Relaxed structures from a DFT study of CH3 adsorbed on Ru(10-11)

They can include metastable forms and reference structures, such as a clean host or a free molecule. Learned potentials proposed many of the starting structures, and made any amorphous part.

A slab (CH3Ru56), relaxed in rev-vdW-DF2 with the first 28 atoms held:
60
Lattice="9.7555 0 0 -4.8777 9.4871 0 0 0 22.5" pbc="T T F"
Ru 3.493 0 6
Ru 8.371 1.355 6
Ru 3.493 2.711 6
Ru -1.385 4.066 6
Ru 3.493 5.421 6
Ru -1.385 6.777 6
Ru 3.493 8.132 6
Ru 0.866 0 6.343
Ru 5.743 1.355 6.343
Ru 0.866 2.711 6.343
Ru 5.744 4.066 6.343
Ru 0.866 5.421 6.343
Ru 5.744 6.777 6.343
Ru 0.866 8.132 6.343
Ru 7.241 0 8.058
Ru 2.363 1.355 8.058
Ru 7.241 2.711 8.058
Ru 2.363 4.066 8.058
Ru -2.515 5.421 8.058
Ru 2.363 6.777 8.058
Ru -2.515 8.132 8.058
Ru 4.614 0 8.401
Ru -0.264 1.355 8.401
Ru 4.614 2.711 8.401
Ru -0.264 4.066 8.401
Ru 4.614 5.421 8.401
Ru -0.264 6.777 8.401
Ru 4.614 8.132 8.401
Ru 6.102 1.363 10.149
Ru 1.222 0.001 10.16
Ru 1.223 2.725 10.163
Ru 6.101 4.071 10.152
Ru 1.224 5.43 10.153
Ru 6.101 6.784 10.153
Ru 1.224 8.143 10.153
Ru 8.365 0.014 10.49
Ru 3.471 1.359 10.49
Ru -1.39 2.708 10.488
Ru 3.478 4.076 10.486
Ru -1.406 5.432 10.485
Ru 3.471 6.778 10.486
Ru -1.398 8.132 10.485
Ru 5.015 0.003 12.143
Ru 5.014 2.719 12.141
Ru 0.116 4.102 12.138
Ru 5.016 5.422 12.146
Ru 0.137 6.789 12.148
Ru 4.994 8.11 12.138
Ru 0.145 1.364 12.181
Ru 7.211 1.365 12.424
Ru 7.219 4.068 12.428
Ru 2.344 5.437 12.425
Ru -2.533 6.777 12.428
Ru 2.343 8.146 12.429
Ru 2.363 2.739 12.453
Ru -2.516 9.473 12.452
C 1.448 1.364 14.014
H 1.963 0.462 14.463
H 0.422 1.364 14.452
H 1.963 2.265 14.466

A slab (CH3Ru56), relaxed in rev-vdW-DF2 with the first 28 atoms held:
60
Lattice="9.7555 0 0 -4.8777 9.4871 0 0 0 22.5" pbc="T T F"
Ru 3.493 0 6
Ru 8.371 1.355 6
Ru 3.493 2.711 6
Ru -1.385 4.066 6
Ru 3.493 5.421 6
Ru -1.385 6.777 6
Ru 3.493 8.132 6
Ru 0.866 0 6.343
Ru 5.743 1.355 6.343
Ru 0.866 2.711 6.343
Ru 5.744 4.066 6.343
Ru 0.866 5.421 6.343
Ru 5.744 6.777 6.343
Ru 0.866 8.132 6.343
Ru 7.241 0 8.058
Ru 2.363 1.355 8.058
Ru 7.241 2.711 8.058
Ru 2.363 4.066 8.058
Ru -2.515 5.421 8.058
Ru 2.363 6.777 8.058
Ru -2.515 8.132 8.058
Ru 4.614 0 8.401
Ru -0.264 1.355 8.401
Ru 4.614 2.711 8.401
Ru -0.264 4.066 8.401
Ru 4.614 5.421 8.401
Ru -0.264 6.777 8.401
Ru 4.614 8.132 8.401
Ru 1.224 2.719 10.149
Ru 1.224 0.011 10.152
Ru 6.1 1.356 10.16
Ru 6.101 4.081 10.162
Ru 1.224 5.427 10.152
Ru 6.102 6.785 10.153
Ru 1.224 8.14 10.153
Ru 8.357 0.001 10.486
Ru 3.487 1.369 10.489
Ru 8.349 2.715 10.49
Ru 3.488 4.064 10.488
Ru -1.4 5.432 10.485
Ru 3.472 6.787 10.486
Ru -1.406 8.134 10.486
Ru 0.138 1.359 12.143
Ru 0.137 4.074 12.141
Ru 4.994 5.457 12.137
Ru 0.138 6.778 12.146
Ru 5.015 8.145 12.148
Ru 0.117 9.465 12.138
Ru 5.023 2.719 12.181
Ru 2.343 0.014 12.429
Ru 2.334 2.72 12.424
Ru 2.342 5.423 12.428
Ru -2.533 6.792 12.426
Ru 2.345 8.132 12.428
Ru 7.24 1.34 12.452
Ru 7.242 4.095 12.452
C 6.326 2.721 14.01
H 5.295 2.723 14.441
H 6.834 1.818 14.465
H 6.838 3.62 14.468

A slab (CH3Ru56), relaxed in rev-vdW-DF2 with the first 28 atoms held:
60
Lattice="9.7555 0 0 -4.8777 9.4871 0 0 0 22.5" pbc="T T F"
Ru 3.493 0 6
Ru 8.371 1.355 6
Ru 3.493 2.711 6
Ru -1.385 4.066 6
Ru 3.493 5.421 6
Ru -1.385 6.777 6
Ru 3.493 8.132 6
Ru 0.866 0 6.343
Ru 5.743 1.355 6.343
Ru 0.866 2.711 6.343
Ru 5.744 4.066 6.343
Ru 0.866 5.421 6.343
Ru 5.744 6.777 6.343
Ru 0.866 8.132 6.343
Ru 7.241 0 8.058
Ru 2.363 1.355 8.058
Ru 7.241 2.711 8.058
Ru 2.363 4.066 8.058
Ru -2.515 5.421 8.058
Ru 2.363 6.777 8.058
Ru -2.515 8.132 8.058
Ru 4.614 0 8.401
Ru -0.264 1.355 8.401
Ru 4.614 2.711 8.401
Ru -0.264 4.066 8.401
Ru 4.614 5.421 8.401
Ru -0.264 6.777 8.401
Ru 4.614 8.132 8.401
Ru 6.103 4.075 10.147
Ru 6.102 6.783 10.147
Ru 1.217 0.006 10.153
Ru 6.095 1.366 10.153
Ru 1.22 2.717 10.155
Ru 1.226 5.429 10.152
Ru 1.218 8.144 10.156
Ru 8.349 0.006 10.488
Ru 3.471 1.361 10.487
Ru -1.391 2.728 10.495
Ru 3.471 4.067 10.481
Ru -1.384 5.427 10.498
Ru 3.47 6.787 10.482
Ru -1.394 8.127 10.493
Ru 5.004 0.014 12.148
Ru 0.127 1.357 12.149
Ru 5.008 2.718 12.144
Ru 4.997 5.427 12.135
Ru 5.008 8.135 12.143
Ru 0.132 4.078 12.187
Ru 0.134 6.782 12.186
Ru 2.336 0.002 12.429
Ru 7.215 1.367 12.428
Ru 2.366 2.674 12.42
Ru 7.197 4.078 12.423
Ru -2.558 6.779 12.421
Ru 2.363 8.186 12.42
Ru 2.377 5.428 12.459
C 0.705 5.427 13.961
H 0.124 4.534 14.323
H 0.129 6.327 14.316
H 1.663 5.427 14.547

A slab (CH3Ru56), relaxed in rev-vdW-DF2 with the first 28 atoms held:
60
Lattice="9.7555 0 0 -4.8777 9.4871 0 0 0 22.5" pbc="T T F"
Ru 3.493 0 6
Ru 8.371 1.355 6
Ru 3.493 2.711 6
Ru -1.385 4.066 6
Ru 3.493 5.421 6
Ru -1.385 6.777 6
Ru 3.493 8.132 6
Ru 0.866 0 6.343
Ru 5.743 1.355 6.343
Ru 0.866 2.711 6.343
Ru 5.744 4.066 6.343
Ru 0.866 5.421 6.343
Ru 5.744 6.777 6.343
Ru 0.866 8.132 6.343
Ru 7.241 0 8.058
Ru 2.363 1.355 8.058
Ru 7.241 2.711 8.058
Ru 2.363 4.066 8.058
Ru -2.515 5.421 8.058
Ru 2.363 6.777 8.058
Ru -2.515 8.132 8.058
Ru 4.614 0 8.401
Ru -0.264 1.355 8.401
Ru 4.614 2.711 8.401
Ru -0.264 4.066 8.401
Ru 4.614 5.421 8.401
Ru -0.264 6.777 8.401
Ru 4.614 8.132 8.401
Ru 1.229 0 10.149
Ru 6.108 6.792 10.149
Ru 1.22 8.142 10.13
Ru 6.108 1.355 10.151
Ru 1.219 2.718 10.154
Ru 6.096 4.076 10.154
Ru 1.228 5.439 10.151
Ru 3.475 1.362 10.483
Ru 8.351 2.717 10.485
Ru 3.472 4.072 10.483
Ru -1.401 5.428 10.484
Ru 3.481 6.797 10.501
Ru -1.4 8.138 10.483
Ru 3.483 9.48 10.503
Ru 5.021 0.008 12.147
Ru 0.143 1.376 12.137
Ru 5.01 2.715 12.144
Ru 0.129 4.077 12.143
Ru 5.018 5.413 12.136
Ru 0.146 6.784 12.149
Ru 4.977 8.137 12.23
Ru 2.36 0.005 12.423
Ru 7.216 1.39 12.424
Ru 2.345 2.719 12.426
Ru 7.221 4.075 12.426
Ru 2.341 5.401 12.422
Ru -2.515 6.783 12.424
Ru 2.346 8.142 12.498
C 3.989 8.16 14.158
H 2.863 8.134 14.399
H 4.371 7.264 14.669
H 4.334 9.076 14.658

A slab (CH3Ru56), relaxed in rev-vdW-DF2 with the first 28 atoms held:
60
Lattice="9.7555 0 0 -4.8777 9.4871 0 0 0 22.5" pbc="T T F"
Ru 3.493 0 6
Ru 8.371 1.355 6
Ru 3.493 2.711 6
Ru -1.385 4.066 6
Ru 3.493 5.421 6
Ru -1.385 6.777 6
Ru 3.493 8.132 6
Ru 0.866 0 6.343
Ru 5.743 1.355 6.343
Ru 0.866 2.711 6.343
Ru 5.744 4.066 6.343
Ru 0.866 5.421 6.343
Ru 5.744 6.777 6.343
Ru 0.866 8.132 6.343
Ru 7.241 0 8.058
Ru 2.363 1.355 8.058
Ru 7.241 2.711 8.058
Ru 2.363 4.066 8.058
Ru -2.515 5.421 8.058
Ru 2.363 6.777 8.058
Ru -2.515 8.132 8.058
Ru 4.614 0 8.401
Ru -0.264 1.355 8.401
Ru 4.614 2.711 8.401
Ru -0.264 4.066 8.401
Ru 4.614 5.421 8.401
Ru -0.264 6.777 8.401
Ru 4.614 8.132 8.401
Ru 6.102 4.074 10.149
Ru 1.224 0.008 10.154
Ru 6.102 1.366 10.153
Ru 1.222 2.712 10.16
Ru 1.224 5.436 10.162
Ru 6.102 6.782 10.152
Ru 1.224 8.14 10.153
Ru 8.349 0.002 10.487
Ru 3.479 1.356 10.485
Ru -1.39 2.725 10.49
Ru 3.471 4.07 10.49
Ru -1.389 5.418 10.488
Ru 3.479 6.787 10.485
Ru -1.406 8.142 10.486
Ru 5.015 0.013 12.148
Ru 0.117 1.333 12.138
Ru 5.015 2.714 12.143
Ru 5.015 5.429 12.141
Ru 0.116 6.812 12.138
Ru 5.016 8.133 12.146
Ru 0.145 4.074 12.181
Ru 2.345 0 12.428
Ru 7.221 1.369 12.429
Ru 7.211 4.075 12.424
Ru -2.536 6.779 12.428
Ru 2.344 8.147 12.425
Ru 2.363 2.696 12.452
Ru 2.364 5.45 12.454
C 1.453 4.075 14.013
H 0.42 4.074 14.438
H 1.962 3.173 14.469
H 1.961 4.977 14.47
